Relaxed point defects in Zr3O3N2 (Cmcm)

Each is one defect in a periodic cell, named by the atoms that it adds and removes. Nearby atoms may have rearranged, and its site needn't be the most stable one. Unless it was free, the lattice is the bulk crystal's, which may come from another functional.

Fe in place of one Zr atom (FeN20O30Zr29, charge +2, atomic moments summing to 2.2 μB), loosely relaxed in r2SCAN:
80
Lattice="0 -10.6426 0 0 0 10.6463 -10.1207 -5.3213 0" pbc="T T T"
Zr -4.053 -12.171 0.621
Zr -6.074 -6.851 0.618
Zr -8.062 -12.177 0.677
Zr -2.065 -6.856 0.669
Zr -0.009 -1.481 0.664
N -6.088 -12.783 0.849
N -8.101 -7.456 0.832
N -2.031 -2.134 0.837
N -4.038 -7.46 0.85
N -0.001 -7.501 1.127
O -8.093 -10.174 1.232
O -4.061 -10.184 1.214
O -6.046 -4.861 1.214
O -2.003 -4.85 1.229
O -10.113 -15.445 1.277
O -8.113 -13.337 2.667
Zr -4.044 -8.669 2.658
Zr -8.099 -8.62 2.657
Fe -0.01 -8.493 2.668
O -6.069 -7.958 2.655
O -2.001 -8.023 2.659
Zr -6.085 -3.346 2.663
Zr -2.032 -3.3 2.661
O -4.055 -2.636 2.663
O -0.003 -2.583 2.659
O -10.118 -15.438 4.039
O -8.106 -10.168 4.089
O -4.064 -10.183 4.105
O -6.051 -4.862 4.105
O -2.017 -4.85 4.088
N 0 -7.494 4.195
N -6.081 -12.78 4.472
N -8.094 -7.453 4.479
N -4.035 -7.461 4.468
N -2.022 -2.133 4.485
Zr -8.054 -12.174 4.648
Zr -2.061 -6.853 4.647
Zr -4.047 -12.173 4.7
Zr -10.118 -6.8 4.653
Zr -6.071 -6.85 4.699
Zr -10.115 -14.486 5.873
Zr -8.107 -9.118 5.937
Zr -2.018 -3.799 5.939
Zr -4.03 -9.126 5.955
Zr -6.085 -3.804 5.956
N -8.127 -13.784 6.112
N -6.06 -8.507 6.15
N -1.987 -8.466 6.109
N -0.003 -3.151 6.148
N -4.059 -3.182 6.156
O -8.131 -11.112 6.534
O -10.114 -5.767 6.533
O -1.983 -5.793 6.53
O -4.024 -11.111 6.556
O -6.094 -5.79 6.553
O -10.115 -13.35 7.982
O -6.098 -13.357 7.986
Zr -8.132 -12.651 7.983
Zr -4.047 -12.674 7.983
O -8.092 -8.026 7.976
O -4.013 -8.037 7.979
Zr -6.061 -7.354 7.98
Zr -10.114 -7.337 7.98
Zr -1.977 -7.331 7.983
O -2.02 -2.71 7.985
O -8.151 -11.116 9.439
O -4.033 -11.112 9.412
O -6.098 -5.789 9.41
O -1.99 -5.791 9.431
O -0.013 -0.447 9.432
N -10.11 -8.472 9.816
N -6.055 -8.503 9.809
N -4.051 -3.186 9.816
N -8.126 -13.791 9.856
N -1.985 -8.464 9.854
Zr -8.094 -9.121 10.026
Zr -4.03 -9.125 10.009
Zr -6.083 -3.805 10.01
Zr -2.001 -3.799 10.024
Zr 0 -9.167 10.093

Fe in place of one Zr atom (FeN20O30Zr29, charge +4), loosely relaxed in r2SCAN:
80
Lattice="0 -10.6426 0 0 0 10.6463 -10.1207 -5.3213 0" pbc="T T T"
Zr -8.111 -12.156 0.62
Zr -4.106 -12.163 0.62
Zr -10.111 -6.848 0.601
Zr -6.064 -6.844 0.627
Zr -2.06 -6.809 0.669
N -8.089 -7.475 0.84
N -2.046 -2.099 0.824
N -6.121 -12.799 0.873
N -4.045 -7.466 0.895
N -0.029 -7.467 0.86
O -8.084 -10.179 1.216
O -4.023 -10.171 1.239
O -0.046 -10.169 1.24
O -6.107 -4.859 1.239
O -2.019 -4.814 1.231
Zr -0.018 -8.688 2.539
Zr -8.108 -8.648 2.635
Zr -2.056 -3.22 2.616
O -8.186 -13.25 2.749
Zr -4.073 -8.66 2.666
O -6.064 -7.972 2.696
O -1.997 -7.889 2.749
Zr -6.096 -3.316 2.654
O -4.093 -2.598 2.678
O -0.007 -2.598 2.661
O -2.193 -4.79 4.038
O -9.923 -15.523 4.08
O -8.245 -10.251 4.084
O -4.138 -10.201 4.104
O -6.049 -4.884 4.102
N -6.11 -12.805 4.537
N -8.103 -7.54 4.486
N -2.032 -2.141 4.502
N -4.051 -7.523 4.595
Zr -2.24 -6.65 4.574
Zr -8.014 -12.182 4.699
Zr -4.049 -12.179 4.704
Zr -10.11 -6.904 4.668
Zr -6.144 -6.857 4.678
N -0.196 -7.585 4.813
Fe -9.614 -14.838 5.725
N -0.767 -8.312 5.695
Zr -8.177 -9.166 5.949
Zr -4.291 -9.182 5.981
Zr -6.019 -3.866 5.981
Zr -2.052 -3.751 5.981
N -8.192 -13.939 6.159
N -6.147 -8.583 6.166
N -4.067 -3.193 6.171
N -0.031 -3.145 6.177
O -8.045 -11.165 6.529
O -6.118 -5.839 6.538
O -2.082 -5.843 6.464
O -9.875 -5.736 6.515
O -4.016 -11.123 6.562
O -3.94 -8.067 7.795
O -6.125 -13.387 7.937
Zr -4.095 -12.669 8.008
Zr -8.156 -12.647 8.037
O -8.095 -8.013 7.984
Zr -6.082 -7.353 8.007
Zr -10.111 -7.318 8.022
O -2.047 -2.673 7.984
Zr -1.985 -7.187 8.11
O -0.049 -7.777 8.173
O -8.103 -11.105 9.415
O -4.111 -11.102 9.423
O -6.055 -5.798 9.413
O -2.082 -5.736 9.431
O -0.031 -0.432 9.415
N -8.122 -13.819 9.818
N -6.038 -8.49 9.787
N -2.064 -8.435 9.817
N -4.089 -3.162 9.818
N 0 -3.147 9.791
Zr -8.083 -9.106 10.016
Zr -4.037 -9.135 10.047
Zr -0.033 -9.077 9.969
Zr -6.109 -3.81 10.027
Zr -2.054 -3.723 10.04

Fe in place of one Zr atom (FeN20O30Zr29, charge -4, atomic moments summing to 2.2 μB), loosely relaxed in r2SCAN:
80
Lattice="0 -10.6426 0 0 0 10.6463 -10.1207 -5.3213 0" pbc="T T T"
Zr -8.106 -12.203 0.596
Zr -4.042 -12.185 0.61
Zr -10.118 -6.851 0.619
Zr -6.075 -6.864 0.611
Zr -2.01 -6.881 0.595
N -10.119 -12.787 0.82
N -6.058 -12.792 0.839
N -8.092 -7.465 0.845
N -4.059 -7.471 0.837
N -2.024 -2.143 0.844
O -10.112 -15.513 1.154
O -8.076 -10.194 1.243
O -4.063 -10.195 1.226
O -6.044 -4.875 1.226
O -2.034 -4.873 1.243
O -8.072 -13.33 2.63
O -10.119 -8.026 2.619
O -2.047 -8.009 2.631
Zr -8.118 -8.617 2.687
Zr -4.051 -8.618 2.67
Zr -0.001 -8.644 2.706
O -6.085 -7.958 2.652
Zr -6.071 -3.295 2.671
Zr -2.002 -3.294 2.684
O -4.032 -2.638 2.651
O 0 -10.315 3.79
O -8.066 -10.173 4.094
O -4.044 -10.191 4.08
O -6.078 -4.87 4.081
O -2.049 -4.851 4.093
N 0.001 -7.315 4.317
N -6.046 -12.795 4.452
N -4.071 -7.474 4.454
N -8.109 -7.45 4.485
N -2.01 -2.127 4.485
Zr -8.136 -12.213 4.746
Zr -4.046 -12.179 4.718
Zr -6.071 -6.857 4.719
Zr -1.985 -6.889 4.743
Zr -10.118 -6.696 4.787
Zr -8.093 -9.128 5.93
Zr -3.995 -9.099 5.939
Zr -6.125 -3.78 5.939
Zr -2.029 -3.805 5.926
Fe -0.005 -8.211 6.11
N -8.076 -13.859 6.155
N -6.077 -8.481 6.166
N -2.043 -8.541 6.152
N -0.001 -3.296 6.196
N -4.045 -3.157 6.165
O -7.892 -11.074 6.569
O -4.063 -11.112 6.563
O -10.116 -5.891 6.596
O -6.048 -5.79 6.561
O -2.239 -5.752 6.567
Zr -8.154 -12.689 7.906
Zr -1.962 -7.367 7.902
Zr 0 -2.051 7.941
O -6.053 -13.369 8.006
Zr -4.054 -12.693 7.97
O -8.09 -8.035 8.002
O -4.068 -8.048 8.002
Zr -6.063 -7.373 7.971
O -2.031 -2.714 8.003
O -10.118 -13.241 8.217
O -8.094 -11.112 9.427
O -4.057 -11.117 9.412
O -6.072 -5.796 9.412
O -2.03 -5.79 9.427
O -0.006 -0.5 9.411
N -8.071 -13.851 9.825
N -6.081 -8.51 9.811
N -2.048 -8.53 9.822
N -4.038 -3.188 9.814
N 0.001 -3.219 9.838
Zr -8.105 -9.138 10.04
Zr -4.042 -9.119 10.021
Zr 0 -9.132 10.005
Zr -6.076 -3.798 10.021
Zr -2.015 -3.817 10.04

Fe in place of one Zr atom (FeN20O30Zr29, charge -3, atomic moments summing to 3 μB), loosely relaxed in r2SCAN:
80
Lattice="0 -10.6426 0 0 0 10.6463 -10.1207 -5.3213 0" pbc="T T T"
Zr -8.104 -12.197 0.619
Zr -4.043 -12.186 0.615
Zr -6.074 -6.864 0.614
Zr -2.014 -6.874 0.619
Zr -10.119 -6.844 0.624
N -6.056 -12.799 0.843
N -8.091 -7.469 0.845
N -4.061 -7.478 0.843
N 0.001 -7.46 0.809
N -2.025 -2.147 0.844
O -10.112 -15.509 1.191
O -8.094 -10.192 1.248
O -4.07 -10.197 1.234
O -6.038 -4.876 1.233
O -2.018 -4.871 1.248
O -8.062 -13.338 2.625
O -10.118 -7.993 2.643
O -2.056 -8.015 2.627
Zr -8.111 -8.614 2.691
Zr -4.051 -8.617 2.679
Zr -0.001 -8.607 2.725
O -6.083 -7.942 2.666
Zr -6.07 -3.297 2.678
Zr -2.009 -3.291 2.691
O -4.034 -2.621 2.665
O -0.006 -10.204 3.982
O -7.975 -10.151 4.107
O -4.025 -10.188 4.097
O -6.09 -4.867 4.096
O -2.139 -4.83 4.104
N -10.117 -12.381 4.153
N -6.063 -12.793 4.472
N -4.055 -7.471 4.475
N -8.104 -7.445 4.5
N -2.015 -2.123 4.499
Zr -8.16 -12.2 4.742
Zr -4.056 -12.179 4.723
Zr -6.061 -6.857 4.724
Zr -1.956 -6.88 4.743
Zr -10.118 -6.741 4.807
Fe -0.01 -8.849 5.538
Zr -8.092 -9.122 5.93
Zr -3.976 -9.101 5.943
Zr -6.145 -3.78 5.943
Zr -2.029 -3.802 5.927
N -8.156 -13.833 6.156
N -6.057 -8.508 6.17
N -1.964 -8.515 6.159
N -4.063 -3.185 6.169
N -0.001 -3.246 6.174
O -8.12 -11.104 6.576
O -4.058 -11.111 6.567
O -10.114 -5.866 6.602
O -6.062 -5.79 6.566
O -2.001 -5.784 6.575
O -6.077 -13.359 7.981
Zr -8.147 -12.702 7.957
Zr -4.054 -12.697 7.976
O -8.089 -8.031 7.996
O -4.044 -8.037 7.983
Zr -6.063 -7.377 7.977
Zr -1.97 -7.381 7.958
O -2.032 -2.708 7.996
Zr 0.001 -2.034 7.955
O 0.001 -7.797 8.23
O -8.047 -11.119 9.433
O -4.058 -11.121 9.416
O -6.07 -5.799 9.416
O -2.078 -5.798 9.433
O -0.005 -0.488 9.425
N -8.071 -13.855 9.821
N -6.076 -8.512 9.806
N -2.048 -8.534 9.821
N -4.044 -3.19 9.806
N 0.001 -3.217 9.831
Zr -8.107 -9.137 10.045
Zr -4.048 -9.127 10.037
Zr 0.001 -9.116 10.016
Zr -6.071 -3.806 10.036
Zr -2.013 -3.815 10.045

Fe in place of one Zr atom (FeN20O30Zr29, charge +3, atomic moments summing to 1.2 μB), loosely relaxed in r2SCAN:
80
Lattice="0 -10.6426 0 0 0 10.6463 -10.1207 -5.3213 0" pbc="T T T"
Zr -8.122 -12.154 0.633
Zr -4.102 -12.169 0.629
Zr -10.109 -6.836 0.6
Zr -6.067 -6.843 0.626
Zr -2.058 -6.817 0.658
N -8.089 -7.471 0.844
N -2.04 -2.102 0.828
N -6.121 -12.797 0.885
N -4.053 -7.471 0.884
N -0.035 -7.46 0.859
O -8.09 -10.172 1.225
O -4.017 -10.173 1.236
O -0.019 -10.158 1.213
O -6.093 -4.863 1.25
O -2.011 -4.82 1.221
Zr -0.035 -8.69 2.564
Zr -8.122 -8.645 2.644
Zr -2.052 -3.235 2.619
Zr -4.078 -8.662 2.661
O -6.069 -7.967 2.7
O -2.026 -7.898 2.715
Zr -6.102 -3.312 2.67
O -4.089 -2.606 2.682
O -0.014 -2.613 2.653
O -8.191 -13.268 2.767
O -0.045 -10.257 3.993
O -2.16 -4.812 4.032
O -8.25 -10.244 4.094
O -4.148 -10.207 4.101
O -6.072 -4.88 4.11
N -6.111 -12.808 4.542
N -8.106 -7.526 4.489
N -2.045 -2.171 4.508
N -4.044 -7.53 4.59
Zr -2.212 -6.678 4.564
Zr -8.037 -12.195 4.74
Zr -4.054 -12.189 4.713
Zr -6.143 -6.849 4.681
Zr -0.011 -1.573 4.678
N -0.175 -7.579 4.762
Fe -9.611 -14.785 5.617
N -0.795 -8.274 5.696
Zr -8.182 -9.166 5.945
Zr -4.281 -9.179 5.975
Zr -6.056 -3.854 6.005
Zr -2.058 -3.774 5.98
N -8.146 -13.896 6.221
N -6.141 -8.583 6.161
N -4.071 -3.193 6.181
N -0.038 -3.168 6.185
O -2.111 -5.857 6.463
O -6.104 -5.841 6.545
O -9.859 -5.75 6.469
O -8.047 -11.149 6.554
O -3.995 -11.121 6.565
O -3.931 -8.076 7.796
O -6.087 -13.378 7.985
Zr -8.127 -12.663 8.039
Zr -4.074 -12.67 8.012
O -8.09 -8 7.98
Zr -6.075 -7.356 8.005
Zr -10.101 -7.287 7.99
O -2.035 -2.671 7.982
Zr -1.957 -7.197 8.099
O -0.027 -7.746 8.212
O -8.08 -11.099 9.439
O -4.109 -11.107 9.429
O -6.05 -5.795 9.414
O -2.078 -5.736 9.416
O -0.046 -0.423 9.405
N -8.105 -13.823 9.836
N -10.109 -8.453 9.786
N -6.034 -8.49 9.784
N -2.065 -8.441 9.814
N -4.068 -3.16 9.833
Zr -8.083 -9.104 10.015
Zr -4.031 -9.137 10.037
Zr -0.023 -9.068 9.974
Zr -6.094 -3.806 10.04
Zr -2.032 -3.724 10.035

Fe in place of one Zr atom (FeN20O30Zr29, charge -2, atomic moments summing to 3.9 μB), loosely relaxed in r2SCAN:
80
Lattice="0 -10.6426 0 0 0 10.6463 -10.1207 -5.3213 0" pbc="T T T"
Zr -8.087 -12.18 0.61
Zr -4.041 -12.18 0.614
Zr -6.077 -6.858 0.614
Zr -2.031 -6.858 0.609
Zr -10.119 -6.843 0.612
N -6.057 -12.792 0.845
N -8.096 -7.464 0.844
N -4.061 -7.471 0.845
N 0.001 -7.449 0.817
N -2.022 -2.142 0.845
O -10.115 -15.499 1.204
O -8.102 -10.183 1.237
O -4.059 -10.19 1.234
O -6.05 -4.869 1.233
O -2.008 -4.861 1.237
O -8.079 -13.305 2.632
O -10.119 -7.968 2.648
O -2.04 -7.983 2.634
Zr -8.11 -8.617 2.677
Zr -4.048 -8.62 2.675
Zr -0.001 -8.604 2.653
O -6.078 -7.956 2.665
Zr -6.075 -3.298 2.675
Zr -2.011 -3.294 2.676
O -4.039 -2.635 2.665
O -10.119 -15.492 4.017
O -8.051 -10.177 4.1
O -4.03 -10.191 4.095
O -6.085 -4.87 4.094
O -2.064 -4.855 4.099
N -10.119 -12.651 4.341
N -6.072 -12.798 4.479
N -8.1 -7.457 4.488
N -4.047 -7.476 4.48
N -2.019 -2.134 4.487
Zr -8.142 -12.209 4.741
Zr -4.055 -12.183 4.715
Zr -6.063 -6.861 4.716
Zr -1.978 -6.885 4.74
Zr -10.118 -6.768 4.756
Fe -0.001 -9.042 5.714
Zr -8.1 -9.122 5.929
Zr -2.02 -3.799 5.929
Zr -3.997 -9.113 5.951
Zr -6.123 -3.794 5.952
N -8.121 -13.827 6.178
N -6.069 -8.511 6.166
N -1.998 -8.506 6.177
N -4.051 -3.187 6.165
N 0 -3.198 6.166
O -8.121 -11.108 6.567
O -4.06 -11.116 6.561
O -10.115 -5.801 6.551
O -6.06 -5.795 6.56
O -2.001 -5.785 6.566
Zr -10.119 -7.309 7.944
O -6.065 -13.356 7.988
Zr -8.129 -12.695 7.966
Zr -4.049 -12.688 7.977
O -8.097 -8.01 7.986
O -4.055 -8.034 7.988
Zr -6.069 -7.369 7.977
Zr -1.987 -7.374 7.964
O -2.024 -2.687 7.985
O -10.119 -13.155 8.181
O -8.052 -11.107 9.427
O -4.058 -11.114 9.416
O -6.071 -5.793 9.415
O -2.074 -5.785 9.427
O -0.006 -0.458 9.418
N -8.072 -13.84 9.822
N -6.081 -8.506 9.807
N -2.047 -8.519 9.82
N -4.038 -3.184 9.808
N 0.001 -3.18 9.808
Zr -8.111 -9.122 10.031
Zr -4.053 -9.121 10.034
Zr 0 -9.096 10.002
Zr -6.067 -3.801 10.033
Zr -2.009 -3.8 10.031

Fe in place of one Zr atom (FeN40O60Zr59, charge -1, atomic moments summing to 4.7 μB), loosely relaxed in r2SCAN:
160
Lattice="8.0965 10.6426 0 -8.0965 0 -10.6463 -4.0483 10.6426 10.6463" pbc="T T T"
N -2.026 8.505 -9.81
O -0.003 11.115 -9.439
Zr -8.097 2.04 -7.992
O -6.073 2.703 -8.004
Zr -2.015 7.364 -7.98
O -4.047 8.016 -7.984
O -0.002 8.03 -7.998
O -6.075 5.787 -6.554
O -2.019 5.793 -6.555
O -4.016 11.109 -6.551
O -0.001 11.131 -6.6
N -8.096 3.205 -6.207
N -4.071 3.177 -6.155
N -6.069 8.507 -6.163
N -2.017 8.515 -6.163
Zr -6.105 3.782 -5.924
Zr -2.044 3.794 -5.935
Zr -4.041 9.123 -5.939
Zr -0.001 9.19 -5.906
Zr -1.991 14.425 -5.922
Fe 0 12.204 -4.881
Zr -4.107 1.531 -4.7
Zr -6.068 6.846 -4.712
Zr -2.013 6.863 -4.71
Zr -3.987 12.172 -4.697
N -2.044 2.14 -4.489
N -8.095 7.465 -4.485
N -4.046 7.465 -4.483
N -0.001 7.492 -4.476
N -1.939 12.761 -4.479
N 1.941 12.76 -4.482
O -6.075 4.857 -4.09
O -2.034 4.866 -4.097
O -4.04 10.18 -4.09
O 0 10.235 -4.107
O 4.044 10.181 -4.093
O -2.021 15.5 -4.087
O -4.063 2.613 -2.676
Zr -2.043 3.292 -2.674
O -10.119 7.953 -2.663
O -6.07 7.95 -2.661
O -2.018 7.982 -2.665
O 2.021 7.983 -2.667
Zr -8.094 8.61 -2.662
Zr -4.044 8.617 -2.662
Zr 4.048 8.617 -2.664
Zr 0.001 8.695 -2.694
O -4.031 13.252 -2.669
Zr -6.051 13.926 -2.669
Zr -1.98 13.924 -2.668
Zr 1.982 13.924 -2.671
O 0.001 13.429 -2.475
O -6.044 4.862 -1.223
O -2.027 4.871 -1.243
O 2.02 4.871 -1.242
O -8.094 10.181 -1.233
O -4.054 10.182 -1.228
O -0.001 10.211 -1.213
O 4.054 10.181 -1.232
O -6.066 15.503 -1.235
O -2.049 15.505 -1.221
N -2.026 2.152 -0.852
N 0 7.496 -0.851
N -8.095 7.464 -0.838
N -4.044 7.47 -0.84
N 4.046 7.466 -0.844
N -6.071 12.79 -0.842
N -2.038 12.787 -0.816
N 2.039 12.785 -0.82
N -4.048 18.111 -0.842
Zr -0.002 1.536 -0.63
Zr -6.066 6.846 -0.617
Zr -2.009 6.863 -0.625
Zr 2.009 6.865 -0.625
Zr -8.095 12.176 -0.619
Zr -4.043 12.172 -0.61
Zr 0.001 12.203 -0.619
Zr 4.047 12.173 -0.614
Zr -6.073 17.493 -0.618
Zr -2.026 17.489 -0.615
Zr -2.021 3.806 0.605
Zr 2.022 3.805 0.605
Zr -8.097 9.121 0.615
Zr -4.046 9.12 0.618
Zr 0.001 9.134 0.617
Zr 4.048 9.121 0.615
Zr -6.076 14.446 0.613
Zr -2.032 14.444 0.618
Zr 2.036 14.441 0.615
Zr -4.05 19.768 0.613
N 0.002 3.191 0.816
N -6.072 8.506 0.843
N -2.023 8.511 0.845
N 2.024 8.51 0.843
N -8.098 13.827 0.835
N 4.057 13.828 0.846
N -2.024 19.154 0.837
N -4.058 13.83 0.852
N 0.001 13.845 0.856
O -2.008 5.797 1.224
O 2.013 5.795 1.223
O -8.098 11.113 1.229
O -4.053 11.11 1.238
O 4.056 11.109 1.234
O -6.074 16.436 1.23
O -2.032 16.44 1.237
O 2.029 16.436 1.236
O 0.002 11.118 1.25
O 6.075 13.346 2.647
Zr -6.076 7.356 2.662
Zr -2.022 7.354 2.663
Zr 2.024 7.354 2.663
O -4.049 8.015 2.664
O 0 8.018 2.667
Zr -8.11 12.678 2.664
Zr -4.056 12.681 2.667
Zr 0.002 12.683 2.662
Zr 4.062 12.676 2.667
O -6.085 13.342 2.667
O -2.029 13.339 2.672
O 2.034 13.338 2.673
Zr -2.038 18.01 2.665
O -0.004 18.663 2.663
O -2.019 5.787 4.094
O -8.125 11.109 4.09
O -4.058 11.112 4.093
O 0.004 11.114 4.1
O -2.04 16.439 4.093
O 2.029 16.427 4.094
N -6.075 8.505 4.484
N -2.024 8.508 4.484
N -4.058 13.831 4.486
N 0.005 13.833 4.49
N 4.073 13.817 4.496
N -2.032 19.161 4.485
Zr -4.05 9.121 4.707
Zr 0.003 9.124 4.709
Zr -2.027 14.443 4.708
Zr 2.043 14.429 4.714
Zr -0.007 19.766 4.707
Zr -2.023 6.845 5.935
Zr -4.06 12.179 5.94
Zr 0.011 12.178 5.941
Zr -2.037 17.508 5.938
Zr 2.024 17.491 5.937
N -2.025 12.788 6.16
N 2.044 12.778 6.161
N -0.002 18.106 6.162
N 4.05 18.108 6.16
O -4.049 10.183 6.552
O 0.002 10.182 6.559
O -2.03 15.512 6.55
O 2.041 15.5 6.556
O -4.053 13.283 7.973
O 0.008 13.28 7.978
Zr -2.022 13.941 7.976
O 2.026 18.594 7.982
Zr 4.05 19.256 7.982
O -4.048 10.183 9.402
N -2.021 12.79 9.792

Fe in place of one Zr atom (FeN40O60Zr59, charge +1, atomic moments summing to 2.9 μB), loosely relaxed in r2SCAN:
160
Lattice="8.0965 10.6426 0 -8.0965 0 -10.6463 -4.0483 10.6426 10.6463" pbc="T T T"
N -2.026 8.502 -9.801
O -0.006 11.121 -9.381
Zr -8.096 2.047 -8.064
O -6.091 2.731 -7.974
Zr -2.007 7.366 -7.971
O -4.044 8.013 -7.971
O -0.001 8.051 -7.987
O -6.129 5.768 -6.554
O -2.019 5.795 -6.541
O -4.027 11.104 -6.543
O 0.013 11.247 -6.463
N -8.095 3.117 -6.09
N -4.077 3.173 -6.13
N -6.072 8.482 -6.146
N -2.013 8.523 -6.149
Zr -6.045 3.805 -5.933
Zr -2.025 3.803 -5.931
Zr -4.044 9.108 -5.933
Zr 0 9.189 -5.852
Zr -2.049 14.443 -5.927
Fe 0.003 12.318 -4.949
Zr -4.073 1.507 -4.694
Zr -6.071 6.843 -4.694
Zr -2.014 6.868 -4.695
Zr -4.019 12.144 -4.686
N -2.054 2.122 -4.486
N -8.095 7.447 -4.466
N -4.042 7.456 -4.476
N -0.001 7.533 -4.471
N -1.827 12.697 -4.514
N 1.828 12.696 -4.519
O -6.021 4.823 -4.095
O -2.01 4.86 -4.09
O -4.048 10.172 -4.085
O 4.052 10.18 -4.086
O -0.003 10.286 -4.088
O -2.072 15.465 -4.092
O -4.096 2.595 -2.709
Zr -2.054 3.29 -2.672
O -10.12 7.94 -2.653
O -6.072 7.935 -2.655
O -2.018 7.988 -2.658
O 2.018 7.993 -2.657
Zr 4.048 8.615 -2.653
Zr -0.001 8.729 -2.673
O -4 13.231 -2.702
Zr -6.045 13.92 -2.659
Zr -8.095 8.606 -2.649
Zr -4.046 8.612 -2.649
Zr -1.969 13.937 -2.618
Zr 1.967 13.938 -2.623
O 0 13.444 -2.462
O -6.061 4.851 -1.222
O -2.048 4.869 -1.243
O 2.026 4.873 -1.236
O -8.091 10.18 -1.221
O -4.05 10.177 -1.219
O -0.001 10.22 -1.192
O 4.05 10.179 -1.22
O -6.053 15.495 -1.228
O -2.036 15.495 -1.218
N -2.036 2.152 -0.854
N -8.095 7.463 -0.825
N -4.043 7.467 -0.831
N 0 7.51 -0.847
N 4.045 7.466 -0.835
N -6.063 12.786 -0.841
N -2.036 12.789 -0.801
N 2.04 12.787 -0.806
N -4.049 18.115 -0.827
Zr -0.005 1.536 -0.65
Zr -6.067 6.848 -0.604
Zr -2.007 6.87 -0.625
Zr 2.006 6.872 -0.625
Zr -8.093 12.171 -0.621
Zr -4.042 12.158 -0.597
Zr 0 12.198 -0.594
Zr 4.043 12.159 -0.608
Zr -6.075 17.489 -0.609
Zr -2.024 17.492 -0.598
Zr -2.04 3.82 0.595
Zr 2.037 3.819 0.596
Zr -8.096 9.118 0.627
Zr -4.048 9.114 0.629
Zr 0 9.137 0.633
Zr 4.051 9.112 0.625
Zr -6.068 14.447 0.62
Zr -2.031 14.446 0.648
Zr 2.032 14.442 0.642
Zr -4.05 19.751 0.622
N -0.002 3.193 0.819
N -8.101 13.826 0.842
N -2.023 19.15 0.846
N -6.072 8.498 0.853
N -2.022 8.507 0.853
N 2.024 8.509 0.853
N -4.056 13.823 0.865
N 0.004 13.842 0.876
N 4.06 13.824 0.86
O -2.004 5.795 1.225
O 2.01 5.796 1.227
O -8.107 11.118 1.239
O -4.054 11.107 1.246
O 4.068 11.111 1.244
O -6.072 16.432 1.24
O -2.037 16.438 1.246
O 2.036 16.43 1.241
O 0.003 11.121 1.266
Zr -6.075 7.35 2.675
Zr -2.017 7.353 2.661
Zr 2.022 7.356 2.661
O -4.045 8.008 2.673
O 0.002 8.025 2.674
Zr -8.106 12.672 2.658
Zr -4.055 12.672 2.677
Zr 0.002 12.675 2.681
Zr 4.063 12.665 2.667
O -6.094 13.337 2.684
O -2.028 13.34 2.686
O 2.046 13.331 2.691
O 6.095 13.369 2.679
Zr -2.042 18.014 2.68
O -0.005 18.663 2.677
O -1.965 5.765 4.094
O -8.113 11.112 4.099
O -4.048 11.105 4.106
O -0.002 11.104 4.114
O -2.041 16.445 4.107
O 2.035 16.417 4.103
N -6.071 8.494 4.496
N -2.023 8.481 4.5
N -4.06 13.828 4.5
N 0.008 13.829 4.51
N 4.081 13.806 4.523
N -2.034 19.173 4.498
Zr -4.048 9.11 4.718
Zr 0.001 9.11 4.721
Zr -2.027 14.45 4.718
Zr 2.028 14.431 4.723
Zr -0.002 19.758 4.712
Zr -4.054 12.166 5.948
Zr 2.022 17.485 5.95
Zr -2.021 6.841 5.953
Zr 0.002 12.163 5.955
Zr -2.034 17.515 5.952
N -2.028 12.787 6.17
N 2.054 12.751 6.167
N -0.005 18.106 6.17
N 4.05 18.099 6.175
O -4.048 10.177 6.567
O -0.003 10.172 6.569
O -2.045 15.515 6.561
O 2.029 15.486 6.562
O -4.063 13.278 7.984
O 0.013 13.28 7.982
Zr -2.022 13.944 7.979
O 2.026 18.587 7.991
Zr 4.048 19.252 7.99
O -4.053 10.19 9.432
N -2.027 12.79 9.797

Ni in place of one Zr atom (N20NiO30Zr29, atomic moments summing to 1.8 μB), loosely relaxed in r2SCAN:
80
Lattice="0 -10.6426 0 0 0 10.6463 -10.1207 -5.3213 0" pbc="T T T"
Zr -4.034 -12.166 0.606
Zr -6.084 -6.844 0.608
Zr 0 -1.494 0.646
Zr -8.061 -12.195 0.692
Zr -2.055 -6.875 0.693
N -6.053 -12.782 0.818
N -8.101 -7.465 0.836
N -4.064 -7.462 0.816
N -2.017 -2.144 0.837
N -10.119 -12.871 1.102
O -8.101 -10.18 1.237
O -4.055 -10.178 1.216
O -6.056 -4.856 1.217
O -2.011 -4.859 1.237
O -10.111 -15.465 1.288
Ni -10.116 -13.972 2.66
O -7.979 -13.215 2.66
Zr -8.095 -8.608 2.66
Zr -4.057 -8.63 2.66
O -10.119 -7.931 2.659
O -6.08 -7.926 2.659
O -2.139 -7.894 2.659
Zr -6.062 -3.308 2.66
Zr -2.025 -3.288 2.66
O -4.037 -2.609 2.66
O -10.11 -15.465 4.03
O -8.101 -10.181 4.083
O -4.055 -10.178 4.103
O -6.055 -4.856 4.103
O -2.008 -4.86 4.083
N -10.119 -12.87 4.218
N -6.054 -12.782 4.502
N -8.101 -7.465 4.482
N -4.064 -7.461 4.502
N -2.017 -2.143 4.482
Zr -8.063 -12.196 4.627
Zr -2.055 -6.876 4.626
Zr -4.033 -12.166 4.713
Zr -6.084 -6.844 4.712
Zr 0 -1.494 4.671
Zr -10.118 -14.466 5.851
Zr -8.107 -9.126 5.934
Zr -4.039 -9.11 5.949
Zr -6.079 -3.789 5.949
Zr -2.01 -3.807 5.935
N -8.123 -13.797 6.122
N -1.994 -8.476 6.121
N -6.074 -8.511 6.168
N -4.045 -3.19 6.167
N 0.001 -3.156 6.16
O -8.154 -11.116 6.531
O -1.974 -5.796 6.531
O -0.004 -0.444 6.529
O -4.027 -11.106 6.56
O -6.1 -5.784 6.56
O -10.119 -13.342 7.982
O -6.097 -13.338 7.983
Zr -8.135 -12.655 7.983
Zr -4.045 -12.682 7.982
O -8.1 -8.01 7.983
O -4.022 -8.018 7.983
Zr -6.07 -7.36 7.983
Zr -10.118 -7.341 7.982
Zr -1.98 -7.335 7.983
O -2.019 -2.693 7.983
O -8.155 -11.117 9.436
O -4.026 -11.106 9.405
O -6.099 -5.784 9.406
O -1.973 -5.796 9.434
O -0.004 -0.444 9.436
N -8.124 -13.796 9.844
N -6.074 -8.511 9.798
N -1.994 -8.476 9.844
N -4.046 -3.189 9.799
N 0.001 -3.155 9.806
Zr -8.107 -9.126 10.031
Zr -4.039 -9.11 10.017
Zr -6.08 -3.789 10.017
Zr -2.011 -3.807 10.031
Zr -10.119 -14.466 10.114
